Relaxed point defects in Ca2SiO4 (I4/mmm)

Each is one defect in a periodic cell, named by the atoms that it adds and removes. Nearby atoms may have rearranged, and its site needn't be the most stable one. Unless it was free, the lattice is the bulk crystal's, which may come from another functional.

One interstitial Fe atom (Ca18FeO36Si9, charge +2, atomic moments summing to 3.9 μB), loosely relaxed in r2SCAN:
64
Lattice="-5.3498 -5.3498 -5.8191 -5.3498 5.3498 -5.8191 5.3498 -5.3498 -5.8191" pbc="T T T"
O -3.513 -7.113 -13.46
O -3.602 -3.567 -13.464
Ca -5.344 -5.325 -13.358
Ca -1.792 -5.333 -13.394
Ca -5.344 -1.809 -13.358
Ca -1.792 -1.801 -13.394
Si -3.555 -3.567 -11.664
O -1.792 -3.568 -11.701
Si -0.03 -3.567 -11.664
O -7.142 -1.757 -11.66
O -0.085 -8.917 -11.614
Si -3.561 -7.112 -11.637
O -1.792 -7.118 -11.648
Si -0.025 -7.112 -11.636
O -3.582 -5.34 -11.643
O -5.335 -3.568 -11.581
O -3.582 -1.794 -11.642
Si -3.561 -0.023 -11.637
O -1.793 -0.016 -11.648
Si -0.025 -0.023 -11.637
Ca -1.793 -5.499 -10.066
Ca -1.792 -1.637 -10.067
Ca -8.909 -1.75 -9.97
Ca -5.375 -1.75 -9.97
O 0.007 -0.007 -9.85
O -7.143 0.085 -9.907
O 0.007 -7.128 -9.85
O -3.437 -3.568 -9.767
O -0.148 -3.567 -9.766
O -3.592 -0.008 -9.849
Fe -1.792 -3.567 -8.319
O -1.793 -5.395 -7.722
O -1.793 -1.74 -7.723
O 1.837 -5.372 -7.641
O -5.42 -1.763 -7.641
O -5.333 1.782 -7.644
O -1.792 1.783 -7.598
Ca -4.027 -3.567 -7.51
Ca 0.443 -3.568 -7.509
Ca 3.557 -3.567 -7.537
Ca -3.589 0.025 -7.539
Ca -3.59 3.54 -7.539
O -1.794 -3.568 -6.071
O -3.589 -5.325 -5.886
Si -1.793 -5.334 -5.86
O 0.003 -5.325 -5.885
O -3.589 -1.809 -5.885
Si -1.793 -1.801 -5.861
O 0.003 -1.811 -5.886
O 1.851 -3.567 -5.794
O -5.353 0.01 -5.823
O -1.792 -0.028 -5.841
O -3.599 1.782 -5.759
Si -1.792 1.782 -5.809
O -5.353 3.555 -5.823
Ca -3.559 -0.036 -4.151
Ca -0.026 -0.036 -4.151
Ca -3.593 -3.568 -4.137
Ca 0.008 -3.568 -4.138
Ca 3.557 -3.568 -4.1
O -1.793 -1.872 -4.088
O 1.757 -1.779 -4.031
O -1.792 1.782 -4.022
O -0.07 -0.021 -1.822

One interstitial Fe atom (Ca18FeO36Si9, charge +4, atomic moments summing to 3.8 μB), loosely relaxed in r2SCAN:
64
Lattice="-5.3498 -5.3498 -5.8191 -5.3498 5.3498 -5.8191 5.3498 -5.3498 -5.8191" pbc="T T T"
O -5.305 -5.282 -15.693
O -3.44 -3.568 -13.377
Ca -5.325 -5.353 -13.35
Ca -1.783 -5.404 -13.324
Ca -5.324 -1.782 -13.35
Ca -1.783 -1.732 -13.326
O -1.783 -7.263 -11.746
Si -3.588 -3.568 -11.66
O -7.133 -1.722 -11.748
O -3.546 -5.364 -11.608
O -0.02 -5.363 -11.608
O -5.322 -3.567 -11.631
O -3.546 -1.771 -11.61
O -0.02 -1.771 -11.609
Si -7.132 0.007 -11.412
O -1.783 -3.567 -11.283
Ca -1.783 -5.871 -10.09
Ca -1.783 -1.264 -10.092
O 0.044 -7.204 -9.874
Ca -5.342 -5.355 -9.92
Ca -5.341 -1.78 -9.92
O -3.61 0.068 -9.874
O -3.577 -3.566 -9.764
O 0.011 -3.567 -9.764
O -7.132 -0.053 -9.738
Fe -1.783 -3.569 -9.328
O -1.783 -4.969 -8.089
O -1.783 -2.162 -8.088
O -5.295 -5.366 -7.637
O 1.729 -5.366 -7.638
Ca 3.567 -3.567 -7.595
O -5.294 -1.768 -7.637
O 1.728 -1.768 -7.637
O -5.476 1.782 -7.559
O -1.782 1.783 -7.63
Ca -3.591 -0.004 -7.531
Ca -3.592 3.567 -7.53
Ca -3.642 -3.568 -7.413
Ca 0.076 -3.567 -7.412
O -3.489 -5.359 -5.863
O -0.076 -5.359 -5.863
Si -5.3 -5.312 -5.876
Si 1.734 -5.312 -5.876
O 3.567 -5.222 -5.926
Si -5.3 -1.823 -5.876
O -3.491 -1.778 -5.862
O -0.075 -1.777 -5.862
Si 1.734 -1.823 -5.875
O -1.783 -0.063 -5.929
Si -1.783 1.782 -5.854
O -5.283 -3.567 -5.848
O 1.718 -3.568 -5.847
Si -5.327 1.782 -5.841
O -3.594 1.783 -5.812
O -1.783 -3.568 -5.741
Si -1.783 -1.793 -5.596
Ca 3.567 -3.567 -4.148
O 1.739 -1.855 -4.054
Ca -3.573 -0.005 -4.102
O -1.783 1.783 -4.09
Ca -3.575 3.569 -4.101
Ca -3.598 -3.568 -4.049
Ca 0.032 -3.568 -4.049
O -1.783 -1.734 -3.921

One interstitial Fe atom (Ca18FeO36Si9, atomic moments summing to 1.9 μB), loosely relaxed in r2SCAN:
64
Lattice="-5.3498 -5.3498 -5.8191 -5.3498 5.3498 -5.8191 5.3498 -5.3498 -5.8191" pbc="T T T"
O -5.319 -5.363 -15.653
O -3.477 -7.099 -13.451
O -3.546 -3.567 -13.455
Ca -5.34 -5.342 -13.357
Ca -1.783 -5.326 -13.355
Ca -5.341 -1.792 -13.356
Ca -1.783 -1.808 -13.355
O -5.367 -3.567 -11.685
O -0.078 -8.917 -11.611
Si -3.545 -7.104 -11.617
O -1.783 -7.098 -11.59
Si -0.022 -7.103 -11.616
O -3.578 -5.343 -11.646
Si -3.581 -3.568 -11.644
O -1.783 -3.567 -11.602
O -7.133 -1.787 -11.603
O -3.578 -1.793 -11.645
Si -3.544 -0.032 -11.617
O -1.783 -0.037 -11.59
Si -0.021 -0.031 -11.618
Ca -8.893 -1.763 -9.97
Ca -5.373 -1.762 -9.97
Ca -1.783 -5.352 -9.939
O -3.679 -3.569 -9.864
O 0.112 -3.564 -9.864
Ca -1.783 -1.784 -9.939
O -7.133 0.047 -9.88
O 0.031 -7.123 -9.832
O -3.596 -0.014 -9.832
Fe -1.784 -3.569 -8.006
O -1.783 -5.542 -7.634
O 1.872 -5.385 -7.632
Ca -4.024 -3.565 -7.603
Ca 0.457 -3.567 -7.602
O -5.439 -1.748 -7.632
O -1.781 -1.595 -7.635
O -5.37 1.782 -7.636
O -1.782 1.783 -7.639
Ca 3.566 -3.567 -7.511
Ca -3.575 0.008 -7.537
Ca -3.575 3.558 -7.537
Si -1.783 -5.358 -5.862
O -3.588 -5.33 -5.869
O 0.023 -5.331 -5.868
O -1.782 -3.568 -5.933
O -3.589 -1.805 -5.87
Si -1.783 -1.778 -5.863
O 0.023 -1.804 -5.868
O -3.549 1.782 -5.866
O 1.861 -3.568 -5.791
O -5.338 0.007 -5.824
O -1.783 0.002 -5.786
Si -5.335 1.783 -5.825
Si -1.783 1.782 -5.831
O -5.337 3.558 -5.828
Ca -3.561 -3.568 -4.152
Ca -0.005 -3.568 -4.152
Ca -3.542 -0.023 -4.151
Ca -0.024 -0.023 -4.151
Ca 3.567 -3.568 -4.099
O -1.784 -1.832 -4.062
O 1.753 -1.773 -4.014
O -1.783 1.781 -4.006
O -0.088 -0.034 -1.814

One interstitial Fe atom (Ca18FeO36Si9, charge -2), loosely relaxed in r2SCAN:
64
Lattice="-5.3498 -5.3498 -5.8191 -5.3498 5.3498 -5.8191 5.3498 -5.3498 -5.8191" pbc="T T T"
O -5.243 -5.247 -15.663
O -3.607 -3.614 -13.574
Ca -1.734 -8.922 -13.379
Ca -1.703 -5.379 -13.377
Ca -8.92 -1.737 -13.377
Ca -5.378 -1.705 -13.379
Ca -1.783 -1.786 -13.268
Si -3.747 -3.748 -11.922
O -3.61 -5.412 -11.761
O -5.41 -3.613 -11.764
O -1.659 -3.624 -11.788
O -3.625 -1.666 -11.793
O -1.782 -7.094 -11.672
O -7.093 -1.785 -11.673
O 0.039 -1.774 -11.573
O -1.772 0.031 -11.57
Fe -2.853 -2.859 -10.325
Ca -1.784 -8.853 -9.963
Ca -8.849 -1.788 -9.96
O -3.545 -7.151 -9.863
Ca -1.923 -5.248 -9.909
Ca -5.243 -1.926 -9.908
O -3.58 0.155 -9.851
O 0.005 -7.144 -9.849
O 0.163 -3.58 -9.849
O -7.141 0 -9.849
Ca -1.521 -1.529 -9.677
O -4.011 -4.008 -9.368
O 1.814 -5.259 -7.669
O 1.751 -1.801 -7.673
O -1.799 1.749 -7.674
O -5.257 1.81 -7.67
O -1.723 -5.366 -7.615
Ca -0.015 -3.579 -7.568
O -5.363 -1.724 -7.614
Ca -0.06 -0.065 -7.551
Ca -3.575 -0.019 -7.568
Ca -3.452 -3.459 -7.484
O -1.709 -1.717 -7.495
O -3.545 -5.348 -5.874
O -5.348 -3.549 -5.874
O 1.822 -3.536 -5.88
Si 1.783 -1.808 -5.851
O -3.533 1.816 -5.883
Si -1.806 1.779 -5.853
Si -5.338 -5.341 -5.843
Si -1.749 -5.349 -5.821
O 0.007 -5.275 -5.831
Si 1.794 -5.303 -5.818
O -1.77 -3.56 -5.793
Si -5.345 -1.752 -5.822
O -3.556 -1.776 -5.796
Si -1.774 -1.778 -5.763
O 0.01 -1.805 -5.767
O -5.27 0.004 -5.83
O -1.803 0.005 -5.772
Si -5.297 1.791 -5.818
Ca -3.565 -3.569 -4.183
Ca 0.027 -3.58 -4.122
Ca -3.575 0.023 -4.121
O -1.808 -1.809 -3.978
Ca -0.085 -0.084 -4.048
O -1.798 1.798 -4.045
O -0.115 -0.117 -1.759

One interstitial Fe atom (Ca18FeO36Si9, charge -1, atomic moments summing to 0.8 μB), loosely relaxed in r2SCAN:
64
Lattice="-5.3498 -5.3498 -5.8191 -5.3498 5.3498 -5.8191 5.3498 -5.3498 -5.8191" pbc="T T T"
O -5.328 -5.368 -15.654
O -3.484 -7.076 -13.453
O -7.132 -3.566 -13.499
O -3.526 -3.568 -13.467
Ca -8.921 -1.775 -13.362
Ca -5.345 -1.776 -13.362
Ca -1.783 -5.329 -13.344
Ca -1.783 -1.806 -13.344
O -5.383 -3.568 -11.76
O -3.58 -5.343 -11.655
Si -3.597 -3.567 -11.666
O -3.58 -1.792 -11.658
O -0.069 -8.917 -11.622
Si -3.546 -7.104 -11.624
O -1.783 -7.095 -11.597
Si -0.02 -7.104 -11.624
O -1.783 -3.567 -11.583
O -7.133 -1.8 -11.608
Si -3.546 -0.031 -11.625
O -1.783 -0.04 -11.598
Si -0.02 -0.031 -11.625
Ca -8.883 -1.768 -9.976
Ca -5.382 -1.768 -9.976
Ca -1.783 -5.272 -9.886
O -3.784 -3.567 -9.933
O 0.219 -3.565 -9.933
Ca -1.783 -1.867 -9.886
O 0.022 -7.118 -9.834
O -7.133 -0.005 -9.846
O -3.588 -0.019 -9.834
Fe -1.786 -3.571 -7.809
Ca -3.996 -3.566 -7.675
Ca 0.427 -3.566 -7.675
O -1.783 -5.538 -7.587
O 1.866 -5.406 -7.635
O -5.433 -1.725 -7.635
O -1.782 -1.602 -7.588
O -5.389 1.782 -7.648
Ca 3.566 -3.567 -7.525
Ca -3.571 -0.009 -7.543
Ca 0.005 -0.009 -7.543
O -3.533 1.782 -5.941
Si -1.783 1.782 -5.865
Si -1.783 -5.357 -5.832
O -3.586 -5.336 -5.848
O 0.02 -5.336 -5.848
O -1.783 -3.567 -5.763
O 1.853 -3.568 -5.803
O -3.587 -1.798 -5.849
Si -1.783 -1.778 -5.833
O 0.021 -1.798 -5.848
O -5.336 0.008 -5.835
O -1.783 0.013 -5.793
Si -5.318 1.783 -5.847
O -5.335 3.558 -5.839
Ca -3.572 -3.568 -4.154
Ca 0.007 -3.568 -4.154
Ca -3.533 -0.016 -4.157
Ca -0.033 -0.016 -4.157
Ca 3.567 -3.568 -4.119
O -1.783 -1.78 -4.028
O 1.761 -1.768 -4.015
O -1.783 1.78 -4.022
O -0.083 -0.056 -1.816

One interstitial Fe atom (Ca18FeO36Si9, charge +1, atomic moments summing to 2.9 μB), loosely relaxed in r2SCAN:
64
Lattice="-5.3498 -5.3498 -5.8191 -5.3498 5.3498 -5.8191 5.3498 -5.3498 -5.8191" pbc="T T T"
O -5.332 -5.36 -15.667
O -3.488 -7.109 -13.465
O -3.583 -3.567 -13.466
Ca -5.351 -5.331 -13.366
Ca -1.791 -5.326 -13.381
Ca -5.352 -1.803 -13.366
Ca -1.791 -1.809 -13.381
O -3.589 -5.343 -11.654
Si -3.576 -3.568 -11.656
O -1.795 -3.568 -11.655
Si -0.016 -3.567 -11.653
O -3.588 -1.792 -11.654
O -0.087 -8.917 -11.618
Si -3.554 -7.105 -11.631
O -1.792 -7.105 -11.619
Si -0.029 -7.106 -11.63
O -5.361 -3.567 -11.64
O -7.142 -1.772 -11.639
Si -3.555 -0.03 -11.631
O -1.792 -0.03 -11.619
Si -0.029 -0.029 -11.631
Ca -1.804 -5.427 -10.009
Ca -8.904 -1.752 -9.979
Ca -5.383 -1.756 -9.979
Ca -1.804 -1.709 -10.009
O -7.141 0.071 -9.907
O 0.017 -7.125 -9.847
O -3.573 -3.568 -9.83
O -0.033 -3.568 -9.815
O -3.607 -0.014 -9.849
Fe -1.753 -3.567 -8.178
O -1.803 -5.483 -7.695
O -1.803 -1.651 -7.695
O 1.862 -5.375 -7.645
Ca -4.032 -3.567 -7.561
Ca 0.491 -3.568 -7.557
O -5.436 -1.761 -7.644
O -5.353 1.783 -7.646
O -1.799 1.783 -7.624
Ca 3.568 -3.567 -7.526
Ca -3.589 0.019 -7.545
Ca -3.589 3.546 -7.545
O -1.796 -3.567 -6.026
O -3.595 -5.328 -5.887
Si -1.793 -5.344 -5.879
O 0.01 -5.323 -5.896
O -3.596 -1.807 -5.886
Si -1.794 -1.791 -5.879
O 0.01 -1.812 -5.897
O 1.861 -3.568 -5.793
O -5.35 0.009 -5.829
O -1.793 -0.013 -5.82
O -3.581 1.783 -5.809
Si -1.795 1.783 -5.825
O -5.35 3.556 -5.829
Ca -3.578 -3.568 -4.155
Ca -0.008 -3.568 -4.156
Ca -3.554 -0.033 -4.16
Ca -0.033 -0.03 -4.16
Ca 3.559 -3.568 -4.105
O -1.791 -1.857 -4.088
O 1.742 -1.773 -4.031
O -1.793 1.782 -4.02
O -0.087 -0.023 -1.825

One interstitial Fe atom (Ca18FeO36Si9, charge +3, atomic moments summing to 4.8 μB), loosely relaxed in r2SCAN:
64
Lattice="-5.3498 -5.3498 -5.8191 -5.3498 5.3498 -5.8191 5.3498 -5.3498 -5.8191" pbc="T T T"
O -3.534 -7.11 -13.451
O -3.621 -3.566 -13.512
Ca -1.794 -5.367 -13.42
Ca -5.361 -1.788 -13.369
Ca -1.793 -1.767 -13.421
Si -3.55 -3.567 -11.79
O -1.792 -7.113 -11.673
O -1.792 -3.567 -11.738
O -7.142 -1.76 -11.666
O -0.095 -8.917 -11.599
Si -3.556 -7.105 -11.638
Si -0.029 -7.105 -11.639
O -3.574 -5.31 -11.635
O -0.011 -5.31 -11.636
O -5.3 -3.567 -11.555
O -3.574 -1.824 -11.635
O -0.01 -1.824 -11.636
Si -3.556 -0.03 -11.638
Si -0.029 -0.029 -11.639
Ca -1.793 -5.533 -10.085
Ca -1.792 -1.602 -10.085
Ca -8.92 -1.757 -9.961
Ca -5.365 -1.757 -9.961
O -3.58 -7.113 -9.858
O -0.006 -7.114 -9.858
O -3.579 -0.022 -9.857
O -0.005 -0.021 -9.858
O -7.143 0.084 -9.907
O -3.303 -3.568 -9.603
O -0.281 -3.568 -9.603
Fe -1.792 -3.568 -8.445
O -1.792 -5.365 -7.721
O -1.792 -1.77 -7.722
O -5.314 1.782 -7.694
O 1.816 -5.374 -7.632
O -5.401 -1.76 -7.632
Ca -3.573 0.004 -7.551
Ca -0.011 0.004 -7.55
O -1.792 1.783 -7.585
Ca -3.574 3.561 -7.551
Ca 3.557 -3.567 -7.541
Ca -3.991 -3.567 -7.406
Ca 0.406 -3.568 -7.405
O -1.793 -3.568 -6.103
Si -5.384 1.783 -5.972
O 3.557 -5.372 -5.854
O -3.589 -5.337 -5.87
O 0.004 -5.338 -5.869
O -3.589 -1.798 -5.87
O 0.004 -1.798 -5.87
Si -1.792 -5.339 -5.847
O 1.86 -3.567 -5.78
Si -1.793 -1.796 -5.848
O -1.792 -0.026 -5.847
Si -1.792 1.782 -5.807
O -3.634 1.782 -5.736
Ca -3.595 -3.568 -4.146
Ca 0.011 -3.568 -4.146
Ca 3.557 -3.568 -4.098
O -1.792 -1.871 -4.088
Ca -3.57 -0.029 -4.142
Ca -0.015 -0.029 -4.142
O -1.793 1.782 -4.033
O -0.051 -0.024 -1.813
